Relaxed point defects in Ta4NbC4 (I4/m)

Each is one defect in a periodic cell, named by the atoms that it adds and removes. Nearby atoms may have rearranged, and its site needn't be the most stable one. Unless it was free, the lattice is the bulk crystal's, which may come from another functional.

Se in place of one Ta atom (C32Nb8SeTa31), relaxed in r2SCAN:
72
Lattice="-6.9928 6.9928 0 6.9928 0 8.9498 13.9856 13.9856 17.8996" pbc="T T T"
C -1.392 4.157 2.239
Ta -4.879 7.739 2.227
Ta 1.298 2.719 4.524
C 0.662 4.883 4.485
C -2.124 6.295 4.473
Nb -0.032 6.983 4.474
Ta -2.764 8.33 4.482
C 4.167 1.38 6.718
Nb 3.487 3.477 6.682
Ta 0.741 4.837 6.715
C 2.79 5.593 6.709
Ta 2.114 7.739 6.723
C -1.392 11.15 6.711
Ta -0.735 9.132 6.767
C 6.248 2.076 8.95
Ta 5.725 4.206 8.95
Ta 2.757 5.542 8.95
C 4.883 6.19 8.95
Nb 0.052 7.066 8.95
C 2.136 7.564 8.95
Ta 4.274 8.183 8.95
Se 3.045 10.324 8.95
C 0.652 11.956 8.95
Ta 7.727 4.801 11.198
Ta 4.816 6.201 11.199
C 4.153 8.345 11.183
Ta 6.198 9.136 11.184
C 5.58 11.176 11.174
C 2.773 12.61 11.183
Ta 2.122 14.755 11.197
C 8.356 2.795 11.259
Nb 3.45 10.475 11.44
Ta 9.706 5.652 13.428
C 9.061 7.674 13.418
C 6.276 9.083 13.429
Ta 8.291 9.711 13.375
Ta 5.633 11.233 13.416
C 7.655 11.876 13.414
C 4.869 13.288 13.427
Nb 6.961 13.976 13.426
Ta 4.229 15.323 13.418
Nb 10.442 10.475 15.409
C 8.356 9.788 15.591
Ta 11.809 6.201 15.651
C 11.146 8.345 15.666
Ta 7.727 11.794 15.652
C 9.765 12.61 15.667
Ta 9.115 14.755 15.653
Ta 6.198 16.129 15.665
C 5.58 18.169 15.676
Nb 13.94 7.043 17.9
C 13.251 9.135 17.9
Ta 12.626 11.279 17.9
Ta 9.604 12.767 17.9
C 11.844 13.311 17.9
C 9.048 14.765 17.9
Ta 11.188 15.335 17.9
Ta 8.299 16.744 17.9
C 7.668 18.9 17.9
C 15.337 9.805 20.129
Ta 14.727 11.83 20.134
Ta 11.799 13.239 20.134
C 11.16 15.366 20.131
Ta 13.251 16.124 20.083
C 9.783 19.578 20.141
Nb 10.48 17.462 20.167
Ta 16.699 12.645 22.372
C 16.054 14.667 22.381
C 13.268 16.076 22.37
Ta 12.626 18.225 22.383
Ta 18.792 13.239 24.615
C 15.337 16.798 24.62

Se in place of one Nb atom (C32Nb7SeTa32), relaxed in r2SCAN:
72
Lattice="-6.9928 6.9928 0 6.9928 0 8.9498 13.9856 13.9856 17.8996" pbc="T T T"
C -1.415 4.281 2.216
Ta -4.704 7.842 2.2
Ta 1.341 2.758 4.452
C 0.68 4.882 4.471
C -2.11 6.318 4.471
Ta -2.722 8.35 4.465
Nb 0.003 6.995 4.562
C 4.198 1.385 6.702
Nb 3.5 3.498 6.704
Ta 0.775 4.815 6.741
C 2.802 5.612 6.702
Ta 2.183 7.766 6.741
Ta -0.768 9.175 6.741
C -1.39 11.185 6.677
C 6.28 2.164 8.918
Ta 5.629 4.32 8.918
Ta 2.742 5.679 8.908
C 4.885 6.341 8.917
C 2.165 7.711 8.918
Ta 4.322 8.361 8.918
Ta 1.319 9.733 8.908
C 0.658 11.876 8.917
C 8.366 2.83 11.157
Ta 7.727 4.85 11.165
Ta 4.851 6.264 11.165
C 4.283 8.414 11.165
Ta 6.265 9.14 11.165
Nb 3.5 10.491 11.163
C 5.626 11.16 11.157
C 2.717 12.569 11.165
Ta 2.149 14.719 11.165
Ta 9.722 5.639 13.415
C 9.109 7.671 13.42
C 6.32 9.108 13.42
Ta 8.352 9.72 13.415
Ta 5.658 11.232 13.402
C 7.698 11.859 13.384
C 4.868 13.286 13.384
Ta 4.24 15.326 13.402
Ta 11.832 6.241 15.609
C 11.186 8.388 15.627
Ta 7.75 11.831 15.609
C 9.799 12.595 15.627
Ta 9.153 14.741 15.609
Ta 6.242 16.144 15.609
C 8.379 9.793 15.652
Nb 10.493 10.491 15.654
C 5.613 18.182 15.652
Nb 6.996 13.988 17.822
C 13.335 9.106 17.867
Ta 12.674 11.249 17.858
Ta 9.671 12.621 17.868
C 11.827 13.271 17.868
C 9.108 14.642 17.867
Ta 11.25 15.303 17.858
Ta 8.363 16.662 17.868
C 7.713 18.818 17.868
Se 13.989 13.988 19.67
C 15.408 9.708 20.115
Ta 14.837 11.702 20.1
Ta 11.704 13.14 20.1
C 11.161 15.358 20.107
Ta 13.142 16.273 20.1
Nb 10.493 17.484 20.113
C 9.824 19.61 20.107
Nb 13.989 13.988 22.336
C 16.118 14.689 22.334
C 13.287 16.116 22.334
Ta 16.745 12.65 22.352
Ta 12.634 18.255 22.364
Ta 18.802 13.216 24.641
C 15.382 16.79 24.577

Se in place of one C atom (C31Nb8SeTa32), relaxed in r2SCAN:
72
Lattice="-6.9928 6.9928 0 6.9928 0 8.9498 13.9856 13.9856 17.8996" pbc="T T T"
C -1.355 4.195 2.232
Ta -4.823 7.743 2.256
Ta 1.35 2.726 4.501
C 0.695 4.88 4.549
C -2.095 6.301 4.467
Nb 0.005 6.992 4.496
Ta -2.723 8.331 4.475
C 4.195 1.376 6.697
Nb 3.506 3.495 6.711
Ta 0.758 4.84 6.706
C 2.815 5.612 6.707
Ta 2.17 7.743 6.696
Ta -0.743 9.152 6.719
C -1.355 11.188 6.72
C 6.307 2.113 8.951
Ta 5.168 4.066 8.951
Ta 2.73 5.641 8.951
C 4.898 6.311 8.951
C 2.121 7.649 8.951
Ta 4.24 8.351 8.951
Ta 1.418 9.592 8.951
Se 0.51 11.894 8.952
C 8.395 2.789 11.204
Ta 4.853 6.235 11.18
C 4.196 8.378 11.193
Ta 6.233 9.157 11.196
Nb 3.508 10.493 11.195
C 5.613 11.188 11.185
C 2.814 12.608 11.187
Ta 2.161 14.752 11.195
Ta 7.797 4.817 11.4
Ta 9.762 5.662 13.44
C 9.116 7.682 13.425
C 6.311 9.096 13.425
Ta 8.343 9.719 13.401
Ta 5.629 11.235 13.42
C 7.688 11.873 13.354
C 4.898 13.294 13.435
Ta 4.27 15.323 13.427
Ta 7.797 11.81 15.452
C 8.395 9.782 15.648
Ta 11.845 6.235 15.672
C 11.188 8.378 15.659
Nb 10.5 10.493 15.657
C 9.807 12.608 15.665
Ta 9.154 14.752 15.657
Ta 6.232 16.15 15.656
C 5.612 18.182 15.667
Nb 13.975 7.242 17.899
C 13.268 9.196 17.901
Ta 12.67 11.246 17.901
Ta 9.899 12.703 17.901
C 11.922 13.309 17.901
Nb 13.976 13.976 17.901
C 9.112 14.695 17.901
Ta 11.229 15.349 17.901
Ta 8.363 16.761 17.901
C 7.687 18.883 17.901
C 15.374 9.805 20.137
Ta 14.744 11.834 20.146
Ta 11.851 13.234 20.14
Ta 13.243 16.145 20.133
Nb 10.499 17.48 20.141
C 9.808 19.597 20.145
C 11.188 15.362 20.155
Ta 16.755 12.655 22.362
Nb 13.99 13.984 22.356
C 16.109 14.675 22.377
C 13.304 16.088 22.377
Ta 12.623 18.228 22.381
Ta 18.843 13.235 24.611
C 15.374 16.797 24.615
